Relaxed structures from a DFT study of randomly placed O atoms on N sites in HfN (Fm-3m); 12.0 per 100 lattice sites, or 24% of the N sites

They can include metastable forms, forms that only their symmetry keeps from distorting, and reference structures, such as a clean host or a free molecule. Many lattices were held, and may come from another functional. Learned potentials proposed many of the starting structures, and made any amorphous part.

A periodic cell (104 Hf, 79 N and 25 O atoms), relaxed in PBEsol with the lattice free:
208
Lattice="6.7385 -8.9908 6.7344 -11.2261 -6.7484 -0.0121 4.484 -6.7579 -11.2354" pbc="T T T"
N -4.5 -15.748 -9.021
O -2.22 -13.603 -8.97
N -4.504 -11.26 -9.003
Hf 2.269 -11.273 -8.996
Hf -2.335 -11.24 -9.011
O -0.044 -11.174 -9.006
N -2.242 -9.029 -9.012
N 2.24 -9.011 -9.03
Hf 4.501 -8.983 -9.002
N 4.48 -6.753 -9.007
Hf -4.542 -13.506 -8.939
Hf 0.058 -13.414 -8.898
Hf 0.002 -8.921 -8.918
Hf 2.246 -6.799 -8.93
N -0.006 -18.015 -6.777
Hf -4.549 -15.761 -6.757
O -2.242 -15.675 -6.821
N 2.252 -15.736 -6.761
N -4.476 -13.522 -6.752
Hf 2.224 -13.481 -6.756
N 6.725 -11.275 -6.75
N -6.768 -11.232 -6.782
N -2.238 -11.211 -6.766
Hf -2.266 -9.008 -6.805
N -0.01 -9.011 -6.759
Hf 2.248 -8.996 -6.818
Hf 4.498 -6.753 -6.81
Hf -2.247 -18.021 -6.749
Hf 0.057 -15.779 -6.727
N -0.026 -13.542 -6.742
N 4.476 -13.509 -6.745
Hf 6.73 -13.523 -6.725
Hf -2.246 -13.391 -6.7
Hf -4.501 -11.261 -6.744
Hf 0.011 -11.278 -6.701
Hf 4.479 -11.263 -6.747
N 2.25 -11.223 -6.735
N -4.494 -8.999 -6.731
N 4.476 -9.01 -6.736
N 2.266 -6.797 -6.707
Hf 0.003 -6.736 -6.742
Hf 2.225 -4.613 -6.68
Hf -0.015 -18.022 -4.587
Hf -0.006 -13.396 -4.59
Hf 8.977 -13.429 -4.553
Hf -6.751 -11.204 -4.599
Hf 6.763 -11.24 -4.557
Hf 0.022 -9.006 -4.59
Hf 0.055 -4.62 -4.572
N -0.005 -20.228 -4.485
Hf 2.247 -20.174 -4.517
N -2.234 -18.018 -4.502
N 2.214 -17.978 -4.493
Hf 4.418 -18.03 -4.518
O 6.722 -18.042 -4.473
Hf -2.319 -15.794 -4.529
Hf 2.305 -15.755 -4.512
N 4.497 -15.767 -4.507
N -4.499 -15.727 -4.506
O 0 -15.682 -4.459
Hf 6.676 -15.692 -4.525
O 8.967 -15.724 -4.493
Hf 11.209 -15.744 -4.502
Hf -4.434 -13.48 -4.528
N -2.229 -13.545 -4.504
N 2.225 -13.526 -4.483
Hf 4.487 -13.494 -4.499
N 6.739 -13.483 -4.471
Hf -2.261 -11.307 -4.512
Hf 2.235 -11.32 -4.488
N 4.5 -11.258 -4.496
N -4.518 -11.243 -4.494
N -0.014 -11.208 -4.498
Hf 4.57 -9.075 -4.494
N -6.747 -9.009 -4.486
Hf -4.563 -9.008 -4.491
O -2.215 -8.958 -4.469
O 2.268 -8.993 -4.484
N -4.477 -6.78 -4.491
N -0.005 -6.816 -4.5
O 4.468 -6.764 -4.49
Hf -2.225 -6.693 -4.48
Hf 2.173 -6.688 -4.483
N 2.246 -4.489 -4.496
Hf 0.075 -20.32 -2.257
O -0.018 -18.072 -2.287
Hf -2.265 -17.858 -2.291
N 6.731 -15.776 -2.272
N 2.224 -15.75 -2.262
Hf 4.476 -15.748 -2.251
O -2.212 -15.578 -2.321
O -0.016 -13.583 -2.308
N -4.513 -13.514 -2.286
Hf -2.312 -13.376 -2.273
O 6.71 -11.363 -2.277
O -6.724 -11.299 -2.289
Hf -4.415 -11.245 -2.259
N -2.225 -11.193 -2.272
N 2.224 -11.238 -2.282
Hf 4.421 -11.223 -2.288
N -8.995 -9.019 -2.27
N -4.512 -8.988 -2.256
O 0.005 -8.998 -2.302
N 4.511 -9.003 -2.255
N -6.737 -6.753 -2.262
N -2.224 -6.795 -2.256
N 2.261 -6.776 -2.274
Hf -4.47 -6.725 -2.283
Hf 0.006 -6.722 -2.252
Hf 2.238 -4.527 -2.267
O -0.021 -4.44 -2.299
Hf 2.281 -17.993 -2.249
Hf 0.024 -15.839 -2.171
Hf -4.514 -15.744 -2.244
Hf 6.685 -13.615 -2.242
Hf 2.303 -13.498 -2.222
N 4.506 -13.481 -2.25
O 8.991 -13.377 -2.227
Hf 0.003 -11.269 -2.246
Hf -2.318 -9.003 -2.165
Hf 2.321 -9.003 -2.167
Hf -6.75 -8.948 -2.22
Hf 4.484 -6.832 -2.184
Hf -2.32 -4.543 -2.191
Hf 0 -2.139 -2.192
Hf 4.489 -13.599 -0.055
Hf 2.186 -11.248 -0.095
Hf -4.511 -9.094 -0.069
Hf -6.747 -6.727 -0.057
Hf -4.502 -4.548 -0.081
O -2.218 -18.109 -0.021
Hf 0.049 -17.969 0.011
N 4.49 -15.792 0.002
N -4.501 -15.684 0.002
Hf -2.273 -15.746 0.016
N -0.013 -15.718 -0.002
Hf 2.241 -15.73 -0.01
Hf -4.478 -13.487 -0.034
N -2.224 -13.527 -0.034
Hf 0.023 -13.483 0.025
N 2.27 -13.476 0.026
N 6.724 -13.422 -0.023
N -4.491 -11.278 -0.014
Hf -6.741 -11.222 0.045
Hf -2.231 -11.245 -0.021
N 0.004 -11.243 0.008
Hf 6.783 -11.17 -0.043
Hf -8.974 -9.079 -0.039
N -6.739 -8.962 -0.004
N -2.271 -8.97 0.019
Hf 0.002 -9.007 0.038
N 2.254 -9.003 0.026
Hf 4.506 -8.969 -0.003
N -0.009 -6.756 0.002
O -8.997 -6.738 -0.024
Hf -2.186 -6.714 -0.024
Hf 2.22 -6.748 -0.036
N 4.481 -6.74 0.002
N -6.734 -4.506 0.002
N -2.258 -4.477 0.011
Hf -0.007 -4.511 0.037
N 2.238 -4.521 -0.015
Hf -2.181 -2.299 -0.034
N 0.02 -2.252 -0.005
O 4.507 -11.312 0.066
O -4.513 -6.818 0.064
Hf -6.82 -9.096 2.148
Hf -4.497 -15.713 2.222
N -2.249 -15.737 2.209
Hf -0.001 -15.75 2.215
Hf 2.217 -13.579 2.239
N -4.481 -13.486 2.235
Hf -2.233 -13.486 2.226
N 0.019 -13.497 2.241
O 4.524 -13.381 2.235
N -6.726 -11.276 2.25
Hf -4.479 -11.271 2.242
O 2.28 -11.27 2.234
O 6.723 -11.33 2.225
N -2.242 -11.246 2.235
Hf -0.061 -11.247 2.242
Hf -2.2 -8.999 2.235
N 0.004 -9.003 2.239
Hf 2.249 -8.943 2.242
N 4.481 -8.947 2.233
N -2.246 -6.763 2.225
Hf -0.019 -6.745 2.246
N 2.224 -6.745 2.24
Hf 4.483 -6.746 2.245
N -0.006 -4.489 2.246
Hf 2.251 -4.496 2.245
Hf -2.198 -17.995 2.275
Hf 4.515 -11.124 2.336
O -4.546 -8.884 2.26
Hf -2.256 -15.759 4.405
Hf 4.487 -9.01 4.438
N -4.497 -15.693 4.482
Hf -4.478 -13.489 4.501
N -2.228 -13.508 4.471
Hf 0.013 -13.5 4.501
N 2.233 -13.458 4.45
N 4.52 -11.289 4.493
Hf -2.25 -11.24 4.486
N 0.015 -11.249 4.478
Hf 2.275 -11.224 4.504
Hf -0.002 -8.996 4.484
N 2.237 -8.991 4.475
N 4.495 -6.737 4.488

A periodic cell (104 Hf, 79 N and 25 O atoms), relaxed in PBEsol with the lattice free:
208
Lattice="-11.2195 -0.0022 -6.7331 -4.4974 8.9836 8.9964 4.4973 8.9774 -8.9902" pbc="T T T"
Hf -4.555 8.885 -13.526
N -6.714 8.988 -13.483
Hf -6.77 8.977 -11.252
O -4.446 9.023 -11.295
N 0.012 8.971 -11.281
N -6.736 6.722 -11.208
Hf -4.479 6.675 -11.244
N -6.734 11.225 -11.233
Hf -2.168 8.91 -11.143
Hf -4.531 11.306 -11.136
Hf -2.234 6.739 -9.069
Hf 0.005 8.991 -9.076
Hf -2.236 11.158 -9.077
Hf -9.03 4.499 -8.992
O -6.702 4.474 -8.971
N -8.951 6.735 -8.978
N -4.488 6.736 -8.983
Hf -6.728 6.795 -8.989
Hf -8.936 8.982 -8.961
N -6.725 8.98 -8.991
N 2.251 8.964 -8.98
N -8.961 11.228 -8.969
Hf -6.725 11.216 -8.985
N -4.479 11.218 -8.95
N -6.739 13.473 -8.987
Hf -4.465 8.969 -8.918
N -2.225 8.968 -8.917
Hf -8.966 13.475 -8.923
O -2.236 11.23 -6.855
N -6.733 2.24 -6.773
Hf -8.961 2.302 -6.767
N -8.956 4.491 -6.751
N -6.73 6.721 -6.76
O -2.227 6.69 -6.807
N 2.264 6.741 -6.755
O 0.081 9.017 -6.821
Hf -2.321 4.434 -6.73
Hf -6.714 4.466 -6.668
N -4.502 4.489 -6.75
Hf -8.986 6.728 -6.72
Hf -4.513 6.736 -6.725
Hf 0.054 6.768 -6.681
N -8.965 8.974 -6.738
Hf -6.715 8.98 -6.728
N -4.476 8.977 -6.739
Hf -2.254 8.963 -6.707
Hf 2.331 8.984 -6.739
Hf -8.977 11.22 -6.723
N -6.73 11.231 -6.728
Hf -4.525 11.215 -6.74
Hf 0.057 11.247 -6.69
N 2.258 11.215 -6.736
N -8.974 13.474 -6.73
Hf -6.705 13.48 -6.736
N -4.466 13.466 -6.723
Hf -8.909 15.673 -6.723
N -6.714 15.721 -6.719
Hf -2.281 13.506 -6.643
Hf -6.683 2.305 -4.596
Hf -11.152 6.67 -4.583
Hf -6.726 6.719 -4.554
Hf -2.233 6.712 -4.558
Hf -8.905 8.973 -4.56
Hf 0.023 8.971 -4.557
Hf -2.202 11.265 -4.563
N -4.496 2.249 -4.476
Hf -11.272 2.253 -4.485
N -11.249 4.487 -4.468
Hf -9 4.541 -4.489
N -6.74 4.484 -4.467
Hf -4.473 4.498 -4.49
N -2.222 4.501 -4.494
N 2.244 4.487 -4.497
N -8.961 6.748 -4.46
N -4.477 6.741 -4.461
Hf 2.224 6.734 -4.501
N -6.733 8.965 -4.475
Hf -4.542 8.978 -4.507
N 2.241 8.986 -4.481
N -8.98 11.216 -4.486
Hf -6.727 11.218 -4.478
N -4.454 11.207 -4.482
Hf 2.231 11.186 -4.485
Hf -11.229 11.264 -4.48
Hf -4.47 13.385 -4.476
N -11.224 13.477 -4.496
Hf -8.977 13.474 -4.489
N -6.717 13.478 -4.489
N -2.254 13.472 -4.452
N -8.997 15.687 -4.491
Hf -6.807 15.683 -4.488
O -4.482 15.697 -4.488
O -8.958 2.199 -4.425
Hf 0.007 4.53 -4.446
N -0.009 6.749 -4.442
O -11.19 8.943 -4.441
N 0.017 11.19 -4.443
Hf -0.055 13.424 -4.442
Hf -11.216 15.726 -4.41
O -2.267 8.998 -4.325
O -6.784 2.169 -2.37
N -2.24 2.24 -2.251
Hf 0.015 2.241 -2.252
Hf -6.726 4.445 -2.269
O -13.44 4.542 -2.273
N -4.492 4.497 -2.263
O -11.276 6.736 -2.294
O -2.243 6.75 -2.276
O -8.958 8.962 -2.253
N -4.486 8.978 -2.264
O -0.065 9.009 -2.28
O -2.234 11.179 -2.301
Hf -8.982 11.27 -2.304
Hf -11.238 13.456 -2.288
N -4.479 13.459 -2.252
N -6.726 15.709 -2.274
Hf 0.01 15.714 -2.31
Hf -4.46 2.25 -2.226
Hf -11.14 4.44 -2.232
Hf -2.262 4.436 -2.239
N -8.949 4.492 -2.242
N -0.015 4.489 -2.245
Hf -9.016 6.658 -2.222
O -6.767 6.706 -2.23
Hf -4.493 6.733 -2.212
Hf 0.074 6.696 -2.238
Hf -11.263 9.049 -2.154
Hf -6.66 9.036 -2.231
Hf -13.458 11.224 -2.226
N -11.206 11.236 -2.216
N -6.758 11.226 -2.226
Hf -4.551 11.211 -2.236
Hf 0.071 11.293 -2.246
N -8.992 13.457 -2.225
Hf -6.729 13.471 -2.231
Hf -2.238 13.532 -2.237
N 0.013 13.486 -2.234
Hf -4.485 15.712 -2.173
N -2.238 15.72 -2.24
Hf -2.331 8.959 -2.109
Hf -4.443 4.477 -0.071
Hf -13.478 8.973 -0.062
Hf -4.499 13.483 -0.062
Hf -0.05 0.063 0.02
Hf -2.263 2.245 0.005
N 0.004 2.243 -0.006
Hf -9.033 4.487 0.006
N -2.245 4.501 -0.015
Hf -0.003 4.493 0
N -13.472 6.739 0.045
N -8.96 6.722 -0.005
N -4.501 6.703 0.029
N -0.01 6.735 -0.031
Hf -2.255 6.762 0.017
N -11.232 8.983 0.034
N -6.75 8.993 -0.005
Hf -4.497 8.964 -0.006
N -2.253 9 0.049
Hf -0.009 8.978 0.016
N -13.477 11.235 0.03
Hf -11.295 11.158 0.025
O -9.001 11.245 -0.009
Hf -6.68 11.228 0.013
N -4.484 11.231 0.021
N -0.005 11.209 -0.003
Hf -0.024 13.397 0.001
Hf -8.898 13.541 0.017
N -6.713 13.473 0.029
N -2.267 13.466 0.013
Hf -2.314 15.699 0.007
O 0 15.712 -0.006
N -4.504 2.251 0.052
O -6.727 4.497 0.07
Hf -11.223 6.75 0.062
Hf -6.723 6.793 0.07
Hf -8.985 8.924 0.065
Hf -2.246 11.23 0.07
N -4.5 15.725 0.065
Hf -2.209 4.425 2.167
O -4.487 4.526 2.229
Hf -8.984 6.734 2.185
Hf -4.54 6.808 2.241
O -13.482 8.99 2.218
Hf -11.168 8.988 2.217
Hf -6.752 8.986 2.249
Hf -2.292 9.036 2.236
N -6.741 11.231 2.249
O -4.526 13.488 2.247
N -6.745 6.734 2.274
O -2.211 6.716 2.297
N -8.978 8.975 2.271
N -4.502 8.993 2.263
Hf -8.999 11.224 2.303
Hf -4.496 11.162 2.263
N -2.262 11.24 2.265
Hf -2.203 13.483 2.255
Hf -6.658 6.726 4.502
N -4.472 6.709 4.468
Hf -8.947 9.038 4.499
N -6.75 8.981 4.504
Hf -4.497 8.988 4.53
N -2.246 8.988 4.461
Hf -6.751 11.239 4.491
N -4.501 11.258 4.493
Hf -2.316 6.814 4.588
O -11.278 9.022 4.565
Hf -6.751 8.978 6.755
N -4.507 8.975 6.794

A periodic cell (104 Hf, 79 N and 25 O atoms), relaxed in PBEsol with the lattice free:
208
Lattice="-0.0032 -8.9782 8.9773 -4.499 8.9837 8.9844 -13.4996 -2.2491 -2.2442" pbc="T T T"
N -8.993 -2.27 0.008
N -13.498 -2.234 0.004
Hf -11.257 -2.246 -0.005
Hf -9.005 -0.067 0.005
N -6.754 0.004 0.007
Hf -13.515 0.013 0.08
Hf -11.233 -4.432 2.239
O -6.73 -2.257 2.233
Hf -9.059 -2.249 2.233
Hf -11.23 -0.007 2.243
N -9.017 -0.003 2.248
Hf -2.191 0.016 2.223
Hf -6.845 0.056 2.173
N -2.248 2.23 2.23
N -13.486 -4.5 2.255
N -8.99 -4.477 2.25
Hf -13.505 -2.251 2.252
Hf -4.432 -2.317 2.256
N -11.261 -2.244 2.257
N -2.237 -2.235 2.255
N -13.503 0.015 2.262
O -4.547 -0.022 2.254
O -15.745 2.248 2.262
Hf -9.005 2.242 2.331
Hf -6.737 2.217 4.431
N -13.499 -6.731 4.492
N -8.998 -6.723 4.471
Hf -13.496 -4.496 4.499
N -11.259 -4.495 4.472
Hf -9.058 -4.503 4.494
O -6.729 -4.468 4.481
Hf -4.419 -4.493 4.499
N -2.234 -4.484 4.489
Hf -0.06 -4.488 4.489
N -8.981 -2.259 4.46
N -13.484 -2.244 4.489
Hf -11.226 -2.238 4.506
N -4.523 -2.247 4.459
Hf -2.257 -2.238 4.507
N -15.751 0.018 4.507
Hf -13.512 0.011 4.491
N -11.262 0.003 4.494
Hf -9.046 -0.005 4.501
O -6.721 -0.013 4.456
N -2.244 -0.006 4.48
N -13.522 2.249 4.498
Hf -11.246 2.245 4.485
N -4.507 2.226 4.481
Hf -2.273 2.185 4.487
Hf -15.788 2.256 4.48
N -8.99 2.255 4.498
Hf -13.51 4.432 4.476
N -15.744 4.501 4.508
N -11.269 4.501 4.506
O -6.768 4.453 4.503
Hf -4.513 4.484 4.498
Hf -11.253 -6.749 4.559
Hf -6.756 -2.223 4.559
Hf -4.431 -0.004 4.563
Hf -4.502 -2.239 6.649
O -13.515 -8.994 6.74
Hf -11.183 -8.98 6.723
N -9.001 -8.979 6.735
N -2.242 -6.76 6.729
Hf -13.459 -6.67 6.739
Hf -9.013 -6.729 6.66
N -6.757 -6.741 6.73
Hf -4.491 -6.662 6.729
N -13.475 -4.481 6.745
Hf -11.266 -4.494 6.675
N -9.023 -4.49 6.75
N -4.501 -4.461 6.747
Hf -2.247 -4.523 6.697
N -15.744 -2.253 6.745
Hf -13.492 -2.258 6.679
Hf -8.991 -2.242 6.71
N -13.494 0 6.722
Hf -11.248 -0.006 6.747
N -8.99 0.018 6.741
N -4.498 0 6.74
Hf -2.254 0.013 6.744
O -15.748 2.211 6.713
Hf -4.448 2.237 6.667
N -11.239 2.264 6.748
Hf -9.065 2.253 6.658
Hf -15.738 4.546 6.74
N -13.488 4.49 6.723
Hf -11.241 4.52 6.687
N -8.979 4.46 6.738
N -4.518 4.458 6.747
Hf -4.497 6.709 6.717
Hf -6.827 -8.981 6.803
N -11.255 -6.738 6.751
Hf -6.76 -4.489 6.787
N -11.249 -2.256 6.763
N -6.743 -2.255 6.753
N -2.246 -2.259 6.757
Hf -15.682 -0.094 6.757
Hf -6.736 -0.056 6.782
Hf -13.423 2.255 6.763
O -6.77 2.266 6.75
Hf -6.736 4.562 6.8
Hf -13.504 6.726 6.804
Hf -9.013 6.656 6.762
Hf -2.149 -2.148 8.929
Hf -8.998 -0.062 8.925
Hf -13.491 0.073 8.921
Hf -11.242 6.795 8.909
N -11.273 -8.976 8.965
Hf -4.504 -8.985 8.966
N -2.245 -8.969 8.982
N -13.535 -6.757 8.967
Hf -11.36 -6.787 8.962
N -4.519 -6.761 8.983
Hf -2.34 -6.77 8.966
O -9.04 -6.714 8.986
Hf -6.687 -6.749 8.98
Hf -13.507 -4.559 8.989
Hf -4.571 -4.568 8.979
O -11.235 -4.486 8.986
N -6.757 -4.491 8.972
Hf -8.935 -4.42 8.981
O -2.285 -4.421 9.015
O -4.446 -2.252 8.982
Hf -15.818 -2.184 8.982
O -13.499 -2.236 8.999
Hf -11.191 -2.175 9.004
N -8.997 -2.244 8.974
Hf -6.802 -2.228 8.983
N -15.736 0.007 8.995
N -11.242 -0.003 8.998
N -6.761 0.008 8.966
Hf -4.511 0.026 8.961
Hf -15.735 2.232 8.959
Hf -11.307 2.173 9
N -13.502 2.258 9.004
O -8.98 2.253 8.966
O -4.466 2.293 8.973
Hf -17.992 4.484 8.991
N -15.771 4.481 8.985
Hf -13.582 4.482 8.983
O -11.23 4.482 9
N -6.739 4.484 8.991
Hf -8.92 4.562 8.977
Hf -4.566 4.575 8.977
N -9.016 6.75 9.015
Hf -6.774 6.741 8.977
N -4.506 6.74 8.975
Hf -4.502 8.906 8.994
Hf -6.718 2.231 9.051
Hf -6.646 0.004 11.149
Hf -13.436 -6.715 11.209
N -11.238 -6.725 11.198
N -6.764 -6.741 11.211
Hf -4.508 -6.658 11.237
N -13.521 -4.507 11.221
N -9.012 -4.5 11.214
Hf -6.737 -4.496 11.169
N -4.47 -4.463 11.218
Hf -13.49 -2.331 11.231
Hf -9.016 -2.292 11.246
O -2.283 -2.261 11.196
N -15.719 -2.242 11.223
N -11.271 -2.222 11.231
N -6.782 -2.238 11.227
Hf -15.799 -0.069 11.227
O -13.459 -0.018 11.231
Hf -11.191 0.011 11.207
O -8.91 0.032 11.2
N -4.478 -0.027 11.207
O -15.74 2.235 11.21
N -11.233 2.226 11.218
N -6.766 2.232 11.243
Hf -13.415 2.312 11.236
Hf -11.258 4.41 11.23
N -9.014 4.497 11.227
Hf -6.74 4.485 11.221
N -4.478 4.481 11.221
Hf -2.238 -4.568 11.25
Hf -11.277 -4.466 11.288
Hf -15.753 -4.421 11.281
Hf -4.582 -2.263 11.3
Hf -4.494 2.237 11.288
Hf -9.016 2.318 11.299
Hf -9.078 -0.003 13.43
Hf -9.068 -4.474 13.469
Hf -11.16 -2.272 13.459
Hf -6.759 -2.266 13.465
Hf -15.832 -2.242 13.467
O -13.495 -2.212 13.47
N -8.97 -2.234 13.501
N -4.508 -2.246 13.472
N -15.777 -0.005 13.465
O -11.35 0.005 13.513
O -6.8 -0.032 13.461
Hf -4.433 -0.002 13.462
Hf -13.593 0.083 13.52
Hf -11.233 2.244 13.456
N -8.992 2.239 13.487
N -4.505 2.249 13.473
Hf -6.757 2.294 13.474
Hf -4.5 2.264 15.65
N -15.759 -2.233 15.706
N -11.267 -2.217 15.678
N -6.762 -2.208 15.705
O -9.006 -0.001 15.683
N -4.519 0.002 15.722
Hf -6.693 0.012 15.791
